Relaxed crystal structures

La3Rh2Ge3 (Cmcm), relaxed in r2SCAN:
{"group": "Cmcm", "cell": {"a": 4.303, "b": 11.411, "c": 14.991}, "sites": [["La", "4c", 0, 0.1534, 0.25], ["La", "8f", 0, 0.4273, 0.105], ["Rh", "8f", 0, 0.2843, 0.6054], ["Ge", "4c", 0, 0.8519, 0.25], ["Ge", "8f", 0, 0.1507, 0.037]]}

Tb3Co2Ge3 (Cmcm), relaxed in r2SCAN:
{"group": "Cmcm", "cell": {"a": 4.197, "b": 10.476, "c": 13.961}, "sites": [["Tb", "4c", 0, 0.1364, 0.25], ["Tb", "8f", 0, 0.4153, 0.1096], ["Co", "8f", 0, 0.29, 0.5866], ["Ge", "4c", 0, 0.8327, 0.25], ["Ge", "8f", 0, 0.1219, 0.0411]]}

Dy3Pd2Ge3 (Cmcm), relaxed in r2SCAN:
{"group": "Cmcm", "cell": {"a": 4.308, "b": 10.469, "c": 14.359}, "sites": [["Dy", "4c", 0, 0.1357, 0.25], ["Dy", "8f", 0, 0.4081, 0.1083], ["Pd", "8f", 0, 0.3002, 0.601], ["Ge", "4c", 0, 0.8445, 0.25], ["Ge", "8f", 0, 0.1093, 0.0393]]}

Sc3Co2Ge3 (Cmcm), relaxed in r2SCAN:
{"group": "Cmcm", "cell": {"a": 4.029, "b": 9.962, "c": 13.129}, "sites": [["Sc", "4c", 0, 0.1429, 0.25], ["Sc", "8f", 0, 0.4179, 0.1108], ["Co", "8f", 0, 0.2873, 0.5874], ["Ge", "4c", 0, 0.8413, 0.25], ["Ge", "8f", 0, 0.116, 0.0429]]}

Tm3Ru2Ge3 (Cmcm), relaxed in r2SCAN:
{"group": "Cmcm", "cell": {"a": 4.213, "b": 10.649, "c": 13.735}, "sites": [["Tm", "4c", 0, 0.1478, 0.25], ["Tm", "8f", 0, 0.4213, 0.1125], ["Ru", "8f", 0, 0.2871, 0.5827], ["Ge", "4c", 0, 0.8382, 0.25], ["Ge", "8f", 0, 0.1152, 0.0407]]}

Tm3Fe2Ge3 (Cmcm), relaxed in PBEsol:
{"group": "Cmcm", "cell": {"a": 4.08, "b": 10.357, "c": 13.491}, "sites": [["Tm", "4c", 0, 0.1395, 0.25], ["Tm", "8f", 0, 0.4189, 0.1113], ["Fe", "8f", 0, 0.2853, 0.5844], ["Ge", "4c", 0, 0.8321, 0.25], ["Ge", "8f", 0, 0.1209, 0.0411]]}

Tm3Ru2Ge3 (Cmcm), relaxed in PBEsol:
{"group": "Cmcm", "cell": {"a": 4.191, "b": 10.569, "c": 13.61}, "sites": [["Tm", "4c", 0, 0.1476, 0.25], ["Tm", "8f", 0, 0.4225, 0.1132], ["Ru", "8f", 0, 0.2864, 0.5829], ["Ge", "4c", 0, 0.8381, 0.25], ["Ge", "8f", 0, 0.114, 0.041]]}

Sc3Ru2Ge3 (Cmcm), relaxed in r2SCAN:
{"group": "Cmcm", "cell": {"a": 4.128, "b": 10.341, "c": 13.252}, "sites": [["Sc", "4c", 0, 0.1527, 0.25], ["Sc", "8f", 0, 0.422, 0.113], ["Ru", "8f", 0, 0.2856, 0.5838], ["Ge", "4c", 0, 0.8429, 0.25], ["Ge", "8f", 0, 0.1109, 0.0429]]}

Sc3Rh2Ge3 (Cmcm), relaxed in r2SCAN:
{"group": "Cmcm", "cell": {"a": 4.083, "b": 10.356, "c": 13.265}, "sites": [["Sc", "4c", 0, 0.1576, 0.25], ["Sc", "8f", 0, 0.4225, 0.1123], ["Rh", "8f", 0, 0.2812, 0.5889], ["Ge", "4c", 0, 0.8552, 0.25], ["Ge", "8f", 0, 0.1078, 0.0439]]}
